Relaxed crystal structures

PrIr3B2 (P6/mmm), relaxed in r2SCAN:
{"group": "P6/mmm", "cell": {"a": 5.553, "c": 3.099}, "sites": [["Pr", "1a", 0, 0, 0], ["Ir", "3g", 0.5, 0, 0.5], ["B", "2c", "1/3", "2/3", 0]]}

SmIr2Si2 (I4/mmm), relaxed in r2SCAN:
{"group": "I4/mmm", "cell": {"a": 4.084, "c": 10.049}, "sites": [["Sm", "2a", 0, 0, 0], ["Ir", "4d", 0, 0.5, 0.25], ["Si", "4e", 0, 0, 0.3759]]}

PrIrP (I41md), relaxed in r2SCAN:
{"group": "I4_1md", "cell": {"a": 4.136, "c": 14.181}, "sites": [["Pr", "4a", 0, 0, 0], ["Ir", "4a", 0, 0, 0.4114], ["P", "4a", 0, 0, 0.5792]]}
